Relaxed structures from a DFT study of O on As's site at the intrinsic stacking fault on (111) in InAs (F-43m)

They can include metastable forms, forms that only their symmetry keeps from distorting, and reference structures, such as a clean host or a free molecule. Many lattices were held, and may come from another functional. Learned potentials proposed many of the starting structures, and made any amorphous part.

A periodic cell with the fault and a point defect at one site (95 As, 96 In and 1 O atoms, charge +1), relaxed in r2SCAN:
192
Lattice="13.0058 -7.5089 0 0 15.0178 0 0 0 28.3332" pbc="T T T"
In 6.513 -3.76 -0.002
In 6.491 3.75 -0.002
In -0.001 7.524 -0.002
As 8.67 0.001 2.637
As 4.335 7.51 2.637
As 6.521 -3.764 2.661
As 10.841 -3.753 2.657
As -0.001 0.001 2.654
As 4.333 -0.001 2.657
As 6.484 3.745 2.661
As 2.164 3.756 2.657
As 10.836 3.758 2.657
As -0.001 7.532 2.66
As 8.671 7.507 2.657
As 2.169 11.267 2.657
In 6.508 -1.255 3.524
In 2.164 -1.249 3.542
In 10.839 -1.244 3.524
In 0 2.501 3.542
In 8.664 2.502 3.524
In 2.166 6.265 3.524
In 6.498 6.254 3.524
In 10.841 6.26 3.542
In 4.341 10.011 3.524
In 8.689 -5.015 3.564
In 4.317 2.494 3.564
In 0 10.034 3.564
As 8.705 -5.026 6.237
As 2.169 -1.252 6.211
As 6.513 -1.257 6.183
As 10.839 -1.241 6.183
As 0.001 2.503 6.211
As 4.302 2.483 6.237
As 8.662 2.498 6.183
As 2.168 6.268 6.182
As 6.494 6.252 6.183
As 10.839 6.257 6.211
As 4.345 10.006 6.183
As 0.001 10.051 6.237
In 10.88 -6.281 7.142
In 4.348 -2.51 7.058
In 8.682 -2.504 7.069
In 2.128 1.228 7.143
In 6.498 1.243 7.069
In 10.835 1.261 7.069
In 0.001 5.019 7.058
In 4.326 5.005 7.069
In 8.66 4.999 7.058
In 2.173 8.77 7.069
In 6.51 8.752 7.069
In 0.001 12.562 7.142
As 4.35 -2.512 9.712
As 8.682 -2.501 9.728
As 6.503 1.24 9.728
As 10.832 1.256 9.728
As 0.002 5.019 9.712
As 4.327 5.008 9.728
As 8.659 4.997 9.712
As 6.507 8.749 9.728
As 2.177 8.765 9.728
As 10.884 -6.285 9.842
As 2.126 1.224 9.843
As 0.002 12.563 9.842
In 6.518 -3.763 10.598
In 10.852 -3.742 10.611
In 4.345 -0.019 10.611
In 8.673 -0.002 10.627
In 6.493 3.746 10.598
In 2.158 3.767 10.611
In 10.822 3.755 10.61
In 0.002 7.521 10.598
In 4.338 7.507 10.627
In 8.666 7.49 10.611
In 2.189 11.264 10.611
In 0.002 -0.002 10.918
As 10.912 -3.838 13.268
As 4.232 -0.025 13.268
As 8.672 -0.003 13.291
As 2.098 3.671 13.268
As 6.482 3.739 13.259
As 10.872 3.853 13.267
As 0.001 7.532 13.259
As 4.338 7.506 13.291
As 8.778 7.484 13.268
As 6.528 11.247 13.259
As 2.137 11.361 13.267
O 0.003 15.011 13.283
In 1.936 1.113 14.067
In 11.075 8.621 14.066
In 0.001 12.776 14.068
In 8.713 -2.549 14.161
In 6.446 1.235 14.161
In 10.856 1.305 14.161
In 0.001 5.032 14.161
In 4.296 4.959 14.161
In 8.646 4.988 14.162
In 6.563 8.743 14.161
In 2.152 8.813 14.161
In 4.363 12.497 14.161
As 10.907 -6.298 16.743
As 2.103 1.212 16.744
As 0.001 12.591 16.745
As 4.355 -2.515 16.813
As 8.687 -2.514 16.815
As 6.489 1.243 16.815
As 10.84 1.268 16.815
As 0.001 5.026 16.813
As 4.321 4.995 16.815
As 8.653 4.994 16.813
As 2.168 8.777 16.815
As 6.52 8.751 16.815
In 6.521 -3.765 17.709
In 10.859 -3.779 17.663
In 4.307 -0.007 17.663
In 8.672 -0.001 17.692
In 2.149 3.73 17.663
In 6.488 3.744 17.709
In 10.85 3.782 17.664
In 0.001 7.527 17.709
In 4.337 7.508 17.692
In 8.702 7.503 17.663
In 2.159 11.291 17.664
In 0.002 -0.001 17.8
As 10.84 -3.77 20.325
As 4.32 0.007 20.325
As 8.67 0 20.345
As 2.165 3.739 20.325
As 10.851 3.765 20.325
As 4.335 7.509 20.345
As 8.685 7.515 20.324
As 2.154 11.274 20.325
As 6.503 -3.755 20.357
As 0 0 20.425
As 6.502 3.754 20.357
As 0 7.51 20.357
In 8.674 -5.008 21.237
In 10.836 -1.264 21.223
In 6.493 -1.243 21.223
In 4.331 2.501 21.237
In 8.682 2.508 21.224
In 2.169 6.245 21.223
In 6.513 6.266 21.223
In 0 10.017 21.237
In 4.324 10.017 21.224
In 2.182 -1.259 21.259
In 0 2.52 21.259
In 10.824 6.25 21.259
As 8.671 -5.006 23.891
As 2.173 -1.254 23.911
As 10.837 -1.254 23.883
As 6.498 -1.248 23.883
As -0.001 2.512 23.91
As 4.332 2.503 23.891
As 8.672 2.507 23.883
As 13.004 2.507 23.891
As 2.166 6.255 23.883
As 6.505 6.26 23.883
As 10.831 6.255 23.91
As 4.331 10.015 23.883
In 10.836 -6.255 24.787
In 4.341 -2.506 24.792
In 8.668 -2.5 24.772
In 2.168 1.254 24.787
In 6.503 1.254 24.772
In 10.837 1.251 24.772
In -0.001 5.016 24.792
In 4.336 5.009 24.772
In 8.662 5.003 24.792
In 2.167 8.76 24.772
In 6.5 8.763 24.772
In -0.001 12.515 24.787
As 10.837 -6.256 27.444
As 8.672 -2.503 27.432
As 2.167 1.253 27.444
As 6.499 1.252 27.432
As 10.837 1.256 27.432
As 4.332 5.006 27.432
As 2.166 8.764 27.432
As 6.504 8.76 27.432
As -0.001 12.516 27.444
As 4.342 -2.506 27.451
As 13.005 -2.492 27.451
As 8.661 5.003 27.451
In 10.838 -3.752 28.328
In 0 0.001 28.327
In 4.335 0.001 28.328
In 8.67 0.001 28.313
In 2.166 3.757 28.328
In 10.836 3.756 28.328
In 4.335 7.511 28.313
In 8.669 7.51 28.328
In 2.168 11.264 28.328

A periodic cell with the fault and a point defect at one site (95 As, 96 In and 1 O atoms, charge +1), relaxed in r2SCAN:
192
Lattice="13.0058 -7.5089 0 0 15.0178 0 0 0 28.3332" pbc="T T T"
As 13.004 -7.509 2.645
As 10.834 -3.754 2.634
As 4.333 0 2.645
As 2.166 3.754 2.645
As 6.503 3.755 2.634
As 2.165 11.261 2.634
As 6.504 -3.755 2.651
As 8.671 -0.003 2.651
As 10.832 3.753 2.651
As -0.001 7.512 2.651
As 4.332 7.512 2.651
As 8.666 7.506 2.651
In 8.674 -5.008 3.536
In 13.001 -5.004 3.526
In 6.501 -1.251 3.531
In 10.841 -1.256 3.536
In 4.336 2.505 3.526
In 8.663 2.5 3.536
In 2.166 6.257 3.531
In 6.496 6.254 3.536
In 10.837 6.258 3.531
In -0.001 10.018 3.536
In 4.333 10.018 3.536
In 2.166 13.762 3.526
As 8.681 -5.011 6.197
As 13.003 -5.004 6.189
As 6.503 -1.251 6.19
As 10.848 -1.257 6.197
As 4.337 2.505 6.189
As 8.66 2.498 6.197
As 2.167 6.259 6.19
As 6.492 6.253 6.197
As 10.837 6.258 6.19
As 0 10.025 6.197
As 4.335 10.024 6.197
As 2.167 13.764 6.189
In 4.337 -2.489 7.09
In 8.672 -2.503 7.068
In 6.492 1.244 7.09
In 2.167 1.252 7.056
In 10.838 1.252 7.066
In 0.012 5.002 7.09
In 4.323 5.002 7.09
In 8.668 5.006 7.068
In 13.004 5.02 7.09
In 2.167 8.763 7.068
In 6.503 8.762 7.066
In 10.849 8.753 7.09
As 8.667 -2.499 9.725
As 2.169 1.253 9.726
As 10.84 1.253 9.726
As 8.676 5.01 9.725
As 2.169 8.756 9.725
As 6.504 8.762 9.726
As 10.862 -6.267 9.757
As 4.334 -2.477 9.757
As 6.482 1.242 9.757
As 0.022 4.993 9.757
As 4.316 4.993 9.757
As 0.004 12.541 9.757
In 6.5 -3.752 10.612
In 10.835 -3.75 10.602
In 8.67 0.005 10.612
In 6.509 3.759 10.602
In 10.844 3.757 10.612
In 0 7.506 10.612
In 4.339 7.506 10.612
In 8.675 7.514 10.612
In 2.169 11.259 10.602
In 0.038 0.022 10.685
In 4.301 0.022 10.685
In 2.169 3.715 10.685
As 6.499 -3.754 13.279
As 10.827 -3.746 13.264
As 8.67 0.006 13.279
As 6.519 3.764 13.264
As 10.846 3.755 13.279
As -0.001 7.505 13.279
As 4.341 7.505 13.279
As 8.676 7.515 13.279
As 2.17 11.249 13.264
As 0.043 0.024 13.393
As 4.296 0.025 13.392
As 2.17 3.707 13.392
In 10.83 -6.238 14.161
In 8.663 -2.497 14.158
In 12.987 -2.504 14.161
In 6.514 1.271 14.16
In 10.84 1.252 14.169
In 4.358 5.005 14.16
In 8.682 5.012 14.158
In 2.17 8.75 14.158
In 6.505 8.761 14.169
In 0.014 12.498 14.161
In 4.325 12.498 14.161
In 2.169 1.252 14.456
As 10.942 -6.234 16.818
As 8.652 -2.49 16.821
As 4.267 -2.427 16.818
O 2.169 1.249 16.818
As 6.403 1.276 16.817
As 10.84 1.252 16.833
As 0.033 4.906 16.818
As 4.307 4.905 16.817
As 8.695 5.019 16.821
As 2.17 8.736 16.821
As 6.505 8.76 16.833
As 0.074 12.591 16.818
In 0.234 0.134 17.601
In 4.107 0.133 17.6
In 2.17 3.486 17.6
In 6.463 -3.717 17.705
In 10.818 -3.741 17.719
In 8.618 0.019 17.704
In 6.529 3.768 17.717
In 10.884 3.793 17.705
In 0.014 7.453 17.705
In 4.326 7.452 17.704
In 8.728 7.528 17.705
In 2.17 11.237 17.719
As 0.068 0.038 20.269
As 4.269 0.038 20.269
As 2.168 3.676 20.268
As 10.835 -3.753 20.366
As 8.66 0.014 20.35
As 13 -0.018 20.351
As 6.508 3.756 20.365
As 10.857 3.757 20.351
As 4.343 7.491 20.35
As 8.683 7.523 20.351
As 2.169 11.258 20.366
As 6.485 11.266 20.351
In 8.664 -4.994 21.247
In 10.824 -1.251 21.247
In 6.465 -1.229 21.173
In -0.001 2.503 21.249
In 4.338 2.503 21.249
In 8.679 2.515 21.247
In 2.169 6.212 21.173
In 6.519 6.257 21.247
In 10.878 6.279 21.174
In 0.008 9.998 21.247
In 4.329 9.998 21.247
In 2.168 13.764 21.249
As 6.477 -1.238 23.842
As 2.167 6.227 23.842
As 10.862 6.271 23.843
As 8.663 -5.002 23.897
As 2.167 -1.252 23.896
As 10.829 -1.25 23.897
As -0.001 2.502 23.896
As 4.334 2.501 23.895
As 8.676 2.507 23.897
As 6.51 6.26 23.897
As 0 10.002 23.897
As 4.332 10.002 23.897
In 8.646 -2.491 24.76
In 13.003 -2.5 24.775
In 2.167 1.25 24.784
In 6.505 1.251 24.775
In 10.837 1.25 24.79
In 4.336 5.008 24.775
In 8.693 5.019 24.76
In 13.003 5.002 24.775
In 2.166 8.732 24.76
In 6.502 8.76 24.79
In 10.834 8.759 24.775
In 4.337 12.511 24.775
As 8.658 -2.498 27.42
As 13.004 -2.502 27.43
As 6.502 1.249 27.43
As 2.165 1.251 27.437
As 10.836 1.25 27.443
As 4.333 5.007 27.43
As 8.679 5.011 27.42
As 13.001 5.004 27.431
As 2.166 8.747 27.42
As 6.501 8.76 27.443
As 10.834 8.758 27.431
As 4.335 12.513 27.43
In 6.501 -3.754 28.326
In 10.83 -3.752 28.306
In 4.334 -0.001 28.32
In 8.668 -0.001 28.326
In 2.166 3.755 28.32
In 6.508 3.757 28.306
In 10.836 3.754 28.326
In -0.001 7.508 28.326
In 4.333 7.508 28.326
In 8.669 7.507 28.326
In 13.003 7.508 28.321
In 2.166 11.255 28.306

A periodic cell with the fault and a point defect at one site (95 As, 96 In and 1 O atoms, charge +1), relaxed in r2SCAN:
192
Lattice="13.0058 -7.5089 0 0 15.0178 0 0 0 28.3332" pbc="T T T"
In 10.856 -3.764 0.025
In 0.004 0.003 -0.002
In 4.333 0.002 -0.003
In 6.486 3.745 0.025
In 2.168 3.752 -0.003
In 2.168 11.284 0.025
As 6.512 -3.757 2.647
As 8.678 -0.005 2.646
As 10.831 3.752 2.646
As 0.003 7.517 2.647
As 4.335 7.518 2.646
As 8.665 7.504 2.646
As 10.872 -3.773 2.696
As 0 0 2.665
As 4.337 0 2.665
As 6.472 3.736 2.697
As 2.169 3.756 2.665
As 2.169 11.301 2.697
In 6.512 -1.255 3.527
In 10.848 -1.252 3.531
In 8.668 2.496 3.531
In 13.004 2.511 3.53
In 2.169 6.266 3.527
In 6.496 6.258 3.531
In 10.832 6.254 3.527
In 4.34 10.02 3.531
In 8.677 10.006 3.53
In 2.169 -1.204 3.594
In 0.042 2.48 3.594
In 4.295 2.48 3.592
As 6.503 -1.25 6.183
As 10.842 -1.248 6.191
As 8.675 2.499 6.191
As 13.004 2.503 6.19
As 2.17 6.255 6.183
As 6.502 6.262 6.191
As 10.841 6.258 6.183
As 4.341 10.012 6.191
As 8.671 10.009 6.19
As 2.17 -1.195 6.291
As 0.051 2.475 6.291
As 4.289 2.475 6.29
In 10.836 -6.257 7.066
In 4.34 -2.507 7.067
In 8.671 -2.502 7.055
In 6.51 1.252 7.067
In 10.841 1.252 7.086
In 0 5.011 7.067
In 4.34 5.01 7.067
In 8.674 5.007 7.054
In 2.17 8.759 7.055
In 6.506 8.762 7.086
In 0 12.512 7.066
In 2.17 1.252 7.373
As 10.943 -6.247 9.716
As 8.654 -2.493 9.708
As 4.276 -2.419 9.717
O 2.167 1.25 9.74
As 6.4 1.263 9.717
As 10.839 1.252 9.742
As 0.044 4.911 9.717
As 4.295 4.91 9.717
As 8.69 5.016 9.708
As 2.169 8.74 9.709
As 6.504 8.76 9.742
As 0.062 12.599 9.716
In 0.235 0.135 10.527
In 4.102 0.135 10.527
In 2.169 3.483 10.527
In 6.469 -3.712 10.613
In 10.823 -3.745 10.6
In 8.616 0.01 10.613
In 6.522 3.764 10.601
In 10.875 3.798 10.614
In 0.021 7.457 10.613
In 4.318 7.456 10.613
In 8.727 7.518 10.614
In 2.169 11.244 10.6
As 0.066 0.038 13.2
As 4.268 0.038 13.2
As 2.168 3.677 13.2
As 6.49 -3.747 13.267
As 10.823 -3.746 13.255
As 8.656 0.006 13.266
As 6.519 3.763 13.256
As 10.851 3.763 13.267
As 0.001 7.494 13.267
As 4.334 7.493 13.266
As 8.684 7.515 13.267
As 2.168 11.245 13.255
In 10.865 -6.253 14.118
In 4.317 -2.482 14.118
In 6.474 1.256 14.118
In 0.009 4.979 14.118
In 4.325 4.978 14.118
In 0.018 12.536 14.118
In 8.658 -2.496 14.162
In 10.837 1.251 14.151
In 8.683 5.013 14.163
In 2.167 8.746 14.162
In 6.502 8.759 14.151
In 2.167 1.251 14.261
As 10.85 -6.265 16.786
As 4.335 -2.488 16.786
As 8.674 -2.505 16.817
As 6.489 1.244 16.786
As 10.838 1.252 16.811
As 0.012 4.999 16.786
As 4.322 4.999 16.786
As 8.666 5.004 16.818
As 2.167 8.765 16.818
As 6.502 8.76 16.811
As -0.001 12.529 16.786
As 2.167 1.252 16.892
In 10.85 -3.762 17.683
In 6.497 -3.75 17.69
In 4.349 -0.008 17.727
In 8.663 0.003 17.691
In 6.489 3.747 17.682
In 2.167 3.771 17.727
In 10.844 3.759 17.691
In 0.001 7.502 17.69
In 4.334 7.502 17.691
In 8.677 7.512 17.691
In 12.992 7.501 17.727
In 2.167 11.278 17.683
As 6.499 -3.753 20.348
As 10.839 -3.756 20.34
As 8.666 0.001 20.348
As 6.499 3.753 20.34
As 10.839 3.756 20.348
As -0.001 7.506 20.348
As 4.333 7.506 20.348
As 8.672 7.51 20.348
As 2.166 11.266 20.34
As 4.339 -0.003 20.376
As 2.166 3.761 20.376
As 12.998 7.505 20.376
In 8.67 -5.004 21.233
In 13 -5.004 21.247
In 10.836 -1.253 21.232
In 4.338 2.506 21.248
In 8.668 2.504 21.233
In 6.502 6.256 21.233
In 0 10.012 21.232
In 4.332 10.012 21.232
In 2.166 13.762 21.247
In 6.509 -1.256 21.255
In 2.166 6.266 21.255
In 10.829 6.253 21.255
As 8.672 -5.006 23.892
As 13.003 -5.004 23.904
As 6.509 -1.255 23.913
As 10.838 -1.253 23.892
As 4.336 2.504 23.904
As 8.667 2.503 23.892
As 2.167 6.266 23.913
As 6.5 6.256 23.892
As 10.83 6.253 23.913
As 0 10.015 23.892
As 4.333 10.014 23.892
As 2.167 13.765 23.904
In 10.836 -6.257 24.789
In 4.335 -2.504 24.789
In 8.68 -2.509 24.794
In 13.004 -2.501 24.789
In 2.167 1.252 24.783
In 6.503 1.252 24.789
In 10.838 1.252 24.774
In 4.335 5.008 24.789
In 8.659 5 24.794
In 2.167 8.773 24.794
In 6.502 8.761 24.774
In -0.001 12.514 24.789
As 2.168 1.252 27.444
As 10.839 1.252 27.433
As 6.503 8.761 27.433
As 10.839 -6.259 27.451
As 4.337 -2.501 27.45
As 8.688 -2.513 27.456
As 6.503 1.25 27.451
As 0.002 5.007 27.45
As 4.334 5.007 27.451
As 8.653 4.996 27.456
As 2.168 8.781 27.456
As -0.001 12.517 27.451
In 6.509 -3.755 28.321
In 8.676 -0.003 28.32
In 10.833 3.753 28.32
In 0.002 7.515 28.321
In 4.334 7.516 28.32
In 8.667 7.505 28.32

A periodic cell with the fault and a point defect at one site (95 As, 96 In and 1 O atoms, charge +1), relaxed in r2SCAN:
192
Lattice="13.0058 -7.5089 0 0 15.0178 0 0 0 28.3332" pbc="T T T"
In 8.672 0.001 0.003
In 4.337 7.51 0.003
In 0.001 0.002 0.288
As 10.878 -3.846 2.638
As 6.487 -3.743 2.64
As 4.235 0.015 2.638
As 2.13 3.662 2.638
As 6.521 3.766 2.64
As 10.901 3.837 2.638
As 0.001 7.491 2.641
As 8.772 7.523 2.638
As 2.107 11.346 2.638
O 0 0.001 2.653
As 8.671 0.002 2.659
As 4.336 7.51 2.658
In 1.937 -1.116 3.435
In 0.001 2.237 3.434
In 11.071 6.393 3.435
In 8.657 -4.996 3.528
In 10.853 -1.302 3.53
In 6.451 -1.235 3.53
In 4.351 2.514 3.529
In 8.71 2.544 3.531
In 2.154 6.206 3.53
In 6.557 6.273 3.531
In 0.001 9.997 3.528
In 4.298 10.052 3.53
As 2.101 -1.212 6.1
As 0 2.427 6.1
As 10.905 6.297 6.1
As 8.669 -5.003 6.179
As 10.832 -1.266 6.177
As 6.492 -1.237 6.177
As 4.338 2.506 6.18
As 8.688 2.507 6.177
As 2.174 6.243 6.177
As 6.514 6.272 6.177
As 0 10.011 6.179
As 4.318 10.016 6.177
In 4.298 -2.48 7.001
In 0 4.964 7.001
In 8.708 5.029 7.002
In 10.835 -6.254 7.076
In 8.657 -2.504 7.068
In 10.848 1.242 7.068
In 2.172 1.255 7.075
In 6.508 1.266 7.068
In 4.349 5.005 7.068
In 2.159 8.751 7.068
In 6.499 8.776 7.068
In 0 12.512 7.076
As 10.838 -6.256 9.72
As 4.31 -2.488 9.669
As 8.664 -2.501 9.717
As 10.84 1.246 9.718
As 2.167 1.253 9.72
As 6.507 1.258 9.718
As 0 4.979 9.669
As 4.342 5.009 9.718
As 8.695 5.021 9.669
As 2.165 8.755 9.718
As 6.498 8.767 9.717
As 0 12.516 9.72
In 10.837 -3.751 10.605
In 6.481 -3.74 10.587
In 0 0.001 10.613
In 4.338 0.001 10.605
In 8.671 0.001 10.611
In 2.169 3.758 10.605
In 6.525 3.768 10.588
In 10.837 3.753 10.605
In 0 7.485 10.588
In 4.335 7.51 10.611
In 8.668 7.51 10.605
In 2.169 11.262 10.605
As 10.839 -3.752 13.267
As 6.493 -3.749 13.254
As -0.001 0 13.272
As 4.335 -0.002 13.267
As 8.669 0 13.271
As 2.165 3.757 13.267
As 6.51 3.76 13.254
As 10.835 3.755 13.267
As -0.001 7.499 13.254
As 4.334 7.509 13.271
As 8.669 7.507 13.267
As 2.169 11.264 13.267
In 10.834 -6.256 14.157
In 4.333 -2.503 14.17
In 8.664 -2.506 14.153
In 13.004 -2.503 14.17
In 10.841 1.249 14.153
In 2.168 1.253 14.158
In 6.501 1.257 14.153
In 4.338 5.003 14.153
In 8.669 5.006 14.17
In 13.004 5.004 14.158
In 2.161 8.758 14.153
In 6.502 8.766 14.153
As 10.837 -6.257 16.822
As 4.338 -2.505 16.835
As 8.671 -2.505 16.818
As 2.168 1.252 16.822
As 6.5 1.252 16.818
As 10.839 1.254 16.818
As -0.001 5.011 16.835
As 4.334 5.004 16.818
As 8.666 5.004 16.835
As 2.165 8.763 16.818
As 6.505 8.761 16.818
As -0.001 12.514 16.822
In 6.51 -3.759 17.716
In 10.837 -3.755 17.711
In 0 0 17.704
In 4.334 0.002 17.711
In 8.67 0 17.697
In 2.168 3.754 17.711
In 6.495 3.75 17.716
In 10.839 3.754 17.711
In 0 7.518 17.716
In 4.335 7.509 17.697
In 8.671 7.511 17.711
In 2.166 11.263 17.711
As 6.519 -3.764 20.377
As 10.84 -3.755 20.372
As 0 0 20.365
As 4.334 -0.002 20.372
As 8.67 0 20.355
As 6.486 3.745 20.377
As 2.165 3.754 20.372
As 10.837 3.756 20.372
As 0 7.527 20.377
As 4.335 7.509 20.355
As 8.671 7.507 20.372
As 2.168 11.265 20.372
In 6.507 -1.255 21.243
In 10.839 -1.246 21.243
In 8.665 2.502 21.243
In 2.166 6.263 21.243
In 6.499 6.254 21.243
In 4.34 10.011 21.243
In 8.687 -5.015 21.278
In 2.164 -1.25 21.253
In 0 2.499 21.253
In 4.319 2.493 21.278
In 10.841 6.26 21.253
In 0 10.031 21.278
As 8.703 -5.024 23.949
As 2.17 -1.252 23.92
As 6.509 -1.256 23.902
As 10.84 -1.244 23.902
As 0 2.505 23.92
As 4.303 2.485 23.949
As 8.664 2.501 23.902
As 2.167 6.265 23.902
As 6.498 6.253 23.902
As 10.837 6.257 23.92
As 0 10.05 23.949
As 4.342 10.01 23.902
In 10.88 -6.28 24.847
In 4.344 -2.507 24.784
In 8.679 -2.504 24.785
In 2.127 1.228 24.847
In 6.499 1.246 24.785
In 10.837 1.259 24.785
In 0.001 5.016 24.784
In 4.329 5.005 24.785
In 8.663 5.002 24.784
In 2.171 8.768 24.785
In 6.509 8.755 24.785
In 0.001 12.563 24.847
As 4.335 -2.501 27.441
As 8.672 -2.499 27.445
As 6.506 1.251 27.444
As 10.837 1.251 27.445
As 0.001 5.006 27.441
As 4.336 5.01 27.444
As 8.672 5.007 27.441
As 2.171 8.76 27.445
As 6.502 8.76 27.445
As 10.887 -6.284 27.543
As 2.121 1.225 27.544
As 0.001 12.571 27.544
In 6.503 -3.753 28.317
In 10.835 -3.749 28.321
In 4.342 0.002 28.32
In 2.173 3.76 28.32
In 6.505 3.756 28.317
In 10.838 3.75 28.32
In 0.001 7.509 28.318
In 8.666 7.511 28.32
In 2.171 11.259 28.32

A periodic cell with the fault and a point defect at one site (95 As, 96 In and 1 O atoms, charge +1), relaxed in r2SCAN:
192
Lattice="13.0058 -7.5089 0 0 15.0178 0 0 0 28.3332" pbc="T T T"
As 10.836 -3.753 2.641
As 0.067 0.038 2.558
As 4.268 0.038 2.559
As 8.659 0.013 2.637
As 12.999 -0.016 2.637
As 2.168 3.676 2.558
As 6.505 3.756 2.642
As 10.855 3.756 2.637
As 4.341 7.492 2.637
As 8.681 7.522 2.637
As 2.167 11.26 2.641
As 6.486 11.265 2.637
In 8.666 -4.993 3.53
In 13.003 -5.005 3.536
In 10.824 -1.254 3.529
In 6.465 -1.231 3.46
In 4.338 2.504 3.537
In 8.676 2.516 3.53
In 2.167 6.213 3.459
In 6.517 6.255 3.53
In 10.875 6.279 3.459
In 0.009 10 3.53
In 4.326 10 3.53
In 2.167 13.763 3.536
As 6.477 -1.237 6.129
As 2.167 6.229 6.128
As 10.862 6.272 6.128
As 8.664 -5 6.18
As 2.167 -1.251 6.182
As 10.83 -1.249 6.18
As -0.001 2.504 6.182
As 4.334 2.503 6.183
As 8.676 2.508 6.181
As 6.509 6.261 6.181
As 0.001 10.005 6.181
As 4.333 10.005 6.18
In 8.647 -2.489 7.044
In 8.692 5.02 7.045
In 2.167 8.735 7.044
In 13.004 -2.499 7.061
In 2.167 1.252 7.07
In 6.506 1.251 7.061
In 10.838 1.252 7.074
In 4.336 5.01 7.061
In 13.003 5.004 7.061
In 6.502 8.762 7.074
In 10.834 8.76 7.06
In 4.337 12.512 7.061
As 4.336 -2.502 9.715
As 8.66 -2.497 9.703
As 2.167 1.253 9.721
As 6.503 1.25 9.715
As 10.837 1.252 9.727
As 0 5.009 9.715
As 4.333 5.009 9.714
As 8.678 5.012 9.704
As 13.002 5.007 9.714
As 2.166 8.751 9.703
As 6.502 8.762 9.727
As 10.836 8.76 9.714
In 13.004 -7.508 10.609
In 6.503 -3.751 10.615
In 10.832 -3.75 10.594
In 4.335 0.001 10.61
In 8.669 -0.001 10.615
In 2.167 3.757 10.61
In 6.507 3.758 10.595
In 10.836 3.757 10.614
In 0.001 7.51 10.615
In 4.333 7.51 10.614
In 8.671 7.508 10.614
In 2.166 11.258 10.595
As 13.004 -7.508 13.274
As 10.837 -3.753 13.262
As 6.504 -3.75 13.28
As 4.335 0.001 13.274
As 8.667 -0.002 13.279
As 2.166 3.757 13.274
As 6.501 3.755 13.263
As 10.835 3.76 13.279
As 0.003 7.51 13.28
As 4.33 7.51 13.279
As 8.671 7.507 13.278
As 2.166 11.265 13.263
In 10.838 -6.253 14.164
In 8.676 -2.506 14.172
In 13.002 -2.505 14.164
In 2.166 1.253 14.159
In 6.5 1.255 14.164
In 10.836 1.253 14.158
In 4.336 5.005 14.164
In 8.662 5.003 14.172
In 2.166 8.77 14.172
In 6.501 8.761 14.158
In 0.001 12.516 14.164
In 4.33 12.515 14.164
As 10.84 -6.257 16.833
As 4.335 -2.5 16.833
As 8.688 -2.511 16.841
As 2.168 1.253 16.827
As 6.502 1.252 16.833
As 10.838 1.253 16.823
As 0.002 5.006 16.833
As 4.334 5.007 16.833
As 8.654 4.998 16.841
As 2.168 8.781 16.841
As 6.503 8.762 16.823
As 0 12.518 16.833
In 6.508 -3.753 17.704
In 10.855 -3.763 17.741
In 0.004 0.004 17.714
In 4.333 0.004 17.714
In 8.674 -0.002 17.705
In 6.487 3.747 17.741
In 2.168 3.753 17.714
In 10.835 3.756 17.705
In 0.002 7.515 17.704
In 4.334 7.515 17.705
In 8.669 7.507 17.705
In 2.168 11.284 17.741
As 6.51 -3.755 20.363
As 10.871 -3.772 20.411
As -0.001 0 20.38
As 4.338 0 20.38
As 8.676 -0.004 20.364
As 6.472 3.737 20.411
As 2.168 3.758 20.38
As 10.832 3.754 20.363
As 0.003 7.516 20.363
As 4.334 7.516 20.363
As 8.666 7.505 20.363
As 2.168 11.3 20.411
In 6.511 -1.255 21.247
In 10.847 -1.251 21.246
In 8.667 2.498 21.246
In 13.004 2.51 21.245
In 2.169 6.267 21.247
In 6.497 6.257 21.246
In 10.832 6.254 21.247
In 4.34 10.019 21.246
In 8.675 10.007 21.246
In 2.169 -1.204 21.306
In 0.042 2.48 21.307
In 4.295 2.48 21.306
As 6.503 -1.251 23.903
As 10.84 -1.249 23.905
As 8.675 2.501 23.905
As 2.169 6.256 23.903
As 6.504 6.261 23.905
As 10.84 6.258 23.903
As -0.001 10.01 23.905
As 4.339 10.01 23.905
As 8.67 10.01 23.905
As 2.169 -1.198 24.002
As 0.05 2.475 24.003
As 4.291 2.476 24.003
In 10.835 -6.256 24.781
In 8.671 -2.502 24.778
In 13.003 -2.499 24.782
In 6.511 1.253 24.782
In 10.841 1.251 24.798
In 4.342 5.01 24.782
In 8.673 5.006 24.778
In 2.169 8.759 24.778
In 6.505 8.761 24.797
In 0 12.509 24.781
In 4.338 12.508 24.781
In 2.172 1.25 25.078
As 10.942 -6.246 27.432
As 8.656 -2.495 27.434
As 4.275 -2.424 27.431
O 2.173 1.247 27.438
As 6.403 1.264 27.432
As 0.041 4.91 27.432
As 4.298 4.91 27.432
As 8.688 5.014 27.434
As 2.169 8.74 27.434
As 0.063 12.595 27.431
As 10.839 1.251 27.453
As 6.505 8.758 27.453
In 0.237 0.133 28.225
In 4.105 0.132 28.225
In 2.171 3.482 28.224
In 6.466 -3.717 28.324
In 10.826 -3.747 28.323
In 8.618 0.013 28.324
In 6.52 3.762 28.325
In 10.878 3.793 28.324
In 0.016 7.455 28.324
In 4.322 7.454 28.324
In 8.726 7.522 28.324
In 2.169 11.246 28.323
